Relaxed structures from a DFT study of the reaction Al(CH3)3(g) → Al(CH3)2* + CH3* (dissociative adsorption; Al(CH3)2 goes to the As atom and CH3 to the Ga atom) at a threefold atom at the trench's edge and the dimer atom that it bears (bare Ga and bare As) on clean GaAs(001)-β2(2×4)

They can include metastable forms and reference structures, such as a clean host or a free molecule. Learned potentials proposed many of the starting structures, and made any amorphous part.

A slab (AlAs56C3Ga44H33), relaxed in r2SCAN+rVV10 with the first 56 atoms held:
137
Lattice="15.9741 0 0 0 15.9741 0 0 0 27.5" pbc="T T F"
H 0.833 0 6
H 3.16 0 6
H 7.154 0 6
H 8.82 0 6
H 11.147 0 6
H 15.141 0 6
H 3.16 3.994 6
H 4.827 3.994 6
H 7.154 3.994 6
H 11.147 3.994 6
H 12.814 3.994 6
H 15.141 3.994 6
H 0.833 7.987 6
H 3.16 7.987 6
H 7.154 7.987 6
H 8.82 7.987 6
H 11.147 7.987 6
H 15.141 7.987 6
H 3.16 11.981 6
H 4.827 11.981 6
H 7.154 11.981 6
H 11.147 11.981 6
H 12.814 11.981 6
H 15.141 11.981 6
As 1.997 0 6.994
As 5.99 0 6.994
As 9.984 0 6.994
As 13.977 0 6.994
As 1.997 3.994 6.994
As 5.99 3.994 6.994
As 9.984 3.994 6.994
As 13.977 3.994 6.994
As 1.997 7.987 6.994
As 5.99 7.987 6.994
As 9.984 7.987 6.994
As 13.977 7.987 6.994
As 1.997 11.981 6.994
As 5.99 11.981 6.994
As 9.984 11.981 6.994
As 13.977 11.981 6.994
Ga 1.997 1.997 8.406
Ga 5.99 1.997 8.406
Ga 9.984 1.997 8.406
Ga 13.977 1.997 8.406
Ga 1.997 5.99 8.406
Ga 5.99 5.99 8.406
Ga 9.984 5.99 8.406
Ga 13.977 5.99 8.406
Ga 1.997 9.984 8.406
Ga 5.99 9.984 8.406
Ga 9.984 9.984 8.406
Ga 13.977 9.984 8.406
Ga 1.997 13.977 8.406
Ga 5.99 13.977 8.406
Ga 9.984 13.977 8.406
Ga 13.977 13.977 8.406
As 4.013 2.005 9.809
As 11.972 1.969 9.761
As 0.046 2.076 9.759
As 8.003 2.083 9.807
As 8.003 5.904 9.804
As 4.016 5.977 9.812
As 4.015 9.99 9.81
As 8.004 10.047 9.809
As 11.975 9.956 9.756
As 0.047 10.065 9.758
As 8.003 13.896 9.805
As 4.014 13.966 9.809
As 12.047 5.993 9.912
As 15.956 5.953 9.897
As 15.956 13.941 9.898
As 12.049 13.984 9.902
Ga 8.054 0.003 11.069
Ga 8.08 7.966 11.087
Ga 12.33 0.078 11.229
Ga 15.781 0.106 11.163
Ga 4.085 7.983 11.161
Ga 12.311 8.076 11.238
Ga 15.781 8.093 11.157
Ga 4.074 15.972 11.157
Ga 12.161 3.883 11.294
Ga 15.909 3.921 11.347
Ga 4.096 3.989 11.288
Ga 12.209 11.882 11.261
Ga 15.919 11.909 11.349
Ga 4.098 11.978 11.283
Ga 8.053 11.972 11.338
Ga 8.069 3.999 11.356
As 10.147 0.005 12.419
As 1.948 8.002 12.445
As 10.148 7.984 12.424
As 1.948 0.01 12.451
As 6.1 7.983 12.472
As 6.085 15.968 12.464
As 14.074 0.738 12.819
As 14.028 3.276 12.81
As 2.082 3.983 12.76
As 6.066 3.966 12.837
As 10.061 4 12.782
As 14.077 8.725 12.813
As 14.035 11.262 12.812
As 2.09 11.976 12.761
As 6.061 11.977 12.834
As 10.095 11.986 12.754
Ga 2.68 1.847 13.824
Ga 9.477 1.852 13.809
Ga 2.643 6.137 13.794
Ga 2.679 9.839 13.819
Ga 9.486 9.854 13.782
Ga 2.67 14.126 13.802
Ga 9.47 14.121 13.788
Ga 9.917 6.169 14.015
Ga 6.08 1.775 14.114
Ga 5.994 6.154 14.061
Ga 6.071 9.786 14.099
Ga 6.074 14.17 14.096
H 12.278 5.841 14.349
C 11.656 6.213 15.171
H 12.006 7.22 15.401
As 7.98 6.81 15.457
As 4.131 1.243 15.615
As 8.032 1.224 15.611
As 4.099 6.718 15.593
As 4.13 9.228 15.609
As 8.037 9.297 15.599
As 4.124 14.709 15.599
As 8.026 14.692 15.597
H 11.94 5.53 15.985
H 9.792 3.588 16.409
Al 9.977 6.12 16.8
C 9.885 4.238 17.283
H 10.747 8.52 17.349
H 10.785 3.924 17.822
H 9.029 4.022 17.926
C 10.623 7.587 17.903
H 11.591 7.334 18.348
H 9.928 7.791 18.722

A slab (AlAs56C3Ga44H33), relaxed in r2SCAN+rVV10 with the first 56 atoms held:
137
Lattice="15.9741 0 0 0 15.9741 0 0 0 27.5" pbc="T T F"
H 0.833 0 6
H 3.16 0 6
H 7.154 0 6
H 8.82 0 6
H 11.147 0 6
H 15.141 0 6
H 3.16 3.994 6
H 4.827 3.994 6
H 7.154 3.994 6
H 11.147 3.994 6
H 12.814 3.994 6
H 15.141 3.994 6
H 0.833 7.987 6
H 3.16 7.987 6
H 7.154 7.987 6
H 8.82 7.987 6
H 11.147 7.987 6
H 15.141 7.987 6
H 3.16 11.981 6
H 4.827 11.981 6
H 7.154 11.981 6
H 11.147 11.981 6
H 12.814 11.981 6
H 15.141 11.981 6
As 1.997 0 6.994
As 5.99 0 6.994
As 9.984 0 6.994
As 13.977 0 6.994
As 1.997 3.994 6.994
As 5.99 3.994 6.994
As 9.984 3.994 6.994
As 13.977 3.994 6.994
As 1.997 7.987 6.994
As 5.99 7.987 6.994
As 9.984 7.987 6.994
As 13.977 7.987 6.994
As 1.997 11.981 6.994
As 5.99 11.981 6.994
As 9.984 11.981 6.994
As 13.977 11.981 6.994
Ga 1.997 1.997 8.406
Ga 5.99 1.997 8.406
Ga 9.984 1.997 8.406
Ga 13.977 1.997 8.406
Ga 1.997 5.99 8.406
Ga 5.99 5.99 8.406
Ga 9.984 5.99 8.406
Ga 13.977 5.99 8.406
Ga 1.997 9.984 8.406
Ga 5.99 9.984 8.406
Ga 9.984 9.984 8.406
Ga 13.977 9.984 8.406
Ga 1.997 13.977 8.406
Ga 5.99 13.977 8.406
Ga 9.984 13.977 8.406
Ga 13.977 13.977 8.406
As 4.014 2.006 9.809
As 11.972 1.96 9.762
As 0.047 2.077 9.759
As 8.005 2.074 9.807
As 8.005 5.905 9.808
As 4.015 5.978 9.812
As 4.013 9.997 9.805
As 11.972 9.951 9.759
As 0.047 10.065 9.758
As 8.005 10.06 9.806
As 8.004 13.898 9.808
As 4.015 13.971 9.811
As 12.046 5.99 9.907
As 15.956 5.951 9.897
As 15.956 13.941 9.897
As 12.046 13.979 9.906
Ga 8.054 -0.001 11.084
Ga 8.052 7.981 11.074
Ga 4.08 0.003 11.163
Ga 12.332 0.073 11.237
Ga 15.789 0.106 11.164
Ga 4.071 7.991 11.151
Ga 12.338 8.062 11.228
Ga 15.785 8.092 11.158
Ga 12.21 3.884 11.271
Ga 4.1 3.989 11.29
Ga 12.204 11.875 11.27
Ga 15.919 11.91 11.348
Ga 4.098 11.982 11.282
Ga 8.049 11.977 11.347
Ga 15.923 3.92 11.352
Ga 8.05 3.988 11.353
As 10.148 0.005 12.432
As 1.947 8.002 12.447
As 10.153 7.996 12.42
As 1.952 0.018 12.455
As 6.087 0.004 12.478
As 6.079 7.99 12.462
As 14.081 0.734 12.819
As 14.039 3.271 12.817
As 2.092 3.987 12.767
As 6.062 3.977 12.849
As 10.088 3.956 12.773
As 14.08 8.723 12.816
As 14.037 11.26 12.813
As 2.089 11.983 12.758
As 6.058 11.978 12.837
As 10.086 11.967 12.767
Ga 2.688 1.851 13.837
Ga 2.656 6.143 13.805
Ga 9.529 6.111 13.78
Ga 2.674 9.845 13.816
Ga 9.466 9.838 13.816
Ga 2.671 14.13 13.804
Ga 9.472 14.112 13.8
Ga 9.463 1.831 13.856
Ga 6.084 1.782 14.14
Ga 6.013 6.18 14.077
Ga 6.066 9.785 14.1
Ga 6.073 14.171 14.101
As 7.999 6.771 15.491
As 4.134 1.244 15.635
As 4.104 6.738 15.607
As 4.124 9.246 15.607
As 8.018 9.259 15.623
As 4.124 14.707 15.602
As 8.026 14.675 15.606
As 8.025 1.207 15.655
H 9.853 3.877 16.207
H 6.445 3.886 16.269
C 9.895 4.372 17.184
H 10.724 5.087 17.154
C 6.534 4.187 17.321
H 5.623 4.736 17.576
Al 8.18 5.23 17.678
H 6.526 3.257 17.903
H 10.172 3.596 17.907
C 8.157 6.572 19.112
H 7.26 7.197 19.073
H 9.021 7.241 19.076
H 8.164 6.1 20.101

A slab (AlAs56C3Ga44H33), relaxed in r2SCAN+rVV10 with the first 56 atoms held:
137
Lattice="15.9741 0 0 0 15.9741 0 0 0 27.5" pbc="T T F"
H 0.833 0 6
H 3.16 0 6
H 7.154 0 6
H 8.82 0 6
H 11.147 0 6
H 15.141 0 6
H 3.16 3.994 6
H 4.827 3.994 6
H 7.154 3.994 6
H 11.147 3.994 6
H 12.814 3.994 6
H 15.141 3.994 6
H 0.833 7.987 6
H 3.16 7.987 6
H 7.154 7.987 6
H 8.82 7.987 6
H 11.147 7.987 6
H 15.141 7.987 6
H 3.16 11.981 6
H 4.827 11.981 6
H 7.154 11.981 6
H 11.147 11.981 6
H 12.814 11.981 6
H 15.141 11.981 6
As 1.997 0 6.994
As 5.99 0 6.994
As 9.984 0 6.994
As 13.977 0 6.994
As 1.997 3.994 6.994
As 5.99 3.994 6.994
As 9.984 3.994 6.994
As 13.977 3.994 6.994
As 1.997 7.987 6.994
As 5.99 7.987 6.994
As 9.984 7.987 6.994
As 13.977 7.987 6.994
As 1.997 11.981 6.994
As 5.99 11.981 6.994
As 9.984 11.981 6.994
As 13.977 11.981 6.994
Ga 1.997 1.997 8.406
Ga 5.99 1.997 8.406
Ga 9.984 1.997 8.406
Ga 13.977 1.997 8.406
Ga 1.997 5.99 8.406
Ga 5.99 5.99 8.406
Ga 9.984 5.99 8.406
Ga 13.977 5.99 8.406
Ga 1.997 9.984 8.406
Ga 5.99 9.984 8.406
Ga 9.984 9.984 8.406
Ga 13.977 9.984 8.406
Ga 1.997 13.977 8.406
Ga 5.99 13.977 8.406
Ga 9.984 13.977 8.406
Ga 13.977 13.977 8.406
As 4.013 2.005 9.809
As 11.972 1.969 9.761
As 0.046 2.076 9.759
As 8.003 2.083 9.807
As 8.003 5.903 9.804
As 4.016 5.978 9.812
As 4.015 9.989 9.811
As 8.004 10.048 9.809
As 11.975 9.956 9.756
As 0.047 10.065 9.758
As 8.003 13.896 9.805
As 4.014 13.965 9.809
As 12.046 5.993 9.912
As 15.956 5.953 9.897
As 15.956 13.941 9.898
As 12.049 13.984 9.902
Ga 8.054 0.002 11.069
Ga 8.078 7.966 11.084
Ga 12.33 0.079 11.23
Ga 15.782 0.107 11.163
Ga 4.085 7.983 11.162
Ga 12.312 8.075 11.237
Ga 15.781 8.093 11.158
Ga 4.074 15.972 11.157
Ga 12.161 3.883 11.293
Ga 15.91 3.922 11.347
Ga 4.096 3.989 11.287
Ga 12.208 11.882 11.261
Ga 15.919 11.909 11.349
Ga 4.099 11.977 11.283
Ga 8.053 11.972 11.338
Ga 8.068 3.998 11.355
As 10.146 0.005 12.419
As 1.948 8.002 12.446
As 10.146 7.987 12.421
As 1.948 0.01 12.452
As 6.101 7.983 12.473
As 6.085 15.968 12.464
As 14.074 0.739 12.82
As 14.028 3.277 12.81
As 2.082 3.983 12.76
As 6.067 3.966 12.837
As 10.061 3.999 12.781
As 14.077 8.725 12.812
As 14.036 11.263 12.812
As 2.091 11.976 12.762
As 6.062 11.976 12.834
As 10.095 11.985 12.754
Ga 2.681 1.847 13.824
Ga 9.477 1.851 13.81
Ga 2.646 6.136 13.795
Ga 2.68 9.838 13.82
Ga 9.485 9.854 13.784
Ga 2.671 14.126 13.802
Ga 9.471 14.121 13.789
Ga 9.911 6.171 14.008
Ga 6.081 1.775 14.113
Ga 5.999 6.154 14.061
Ga 6.072 9.786 14.1
Ga 6.074 14.169 14.096
H 12.263 5.807 14.333
C 11.664 6.22 15.152
H 12.024 7.233 15.335
As 7.984 6.808 15.464
As 4.131 1.242 15.615
As 8.032 1.223 15.611
As 4.103 6.717 15.593
As 4.132 9.228 15.609
As 8.039 9.297 15.601
As 4.125 14.708 15.599
As 8.027 14.69 15.598
H 11.968 5.569 15.985
H 9.753 3.592 16.409
Al 10.006 6.123 16.782
C 9.912 4.243 17.273
H 10.774 8.525 17.321
H 10.837 3.912 17.756
C 10.635 7.599 17.883
H 9.093 4.044 17.968
H 11.593 7.352 18.353
H 9.924 7.817 18.685
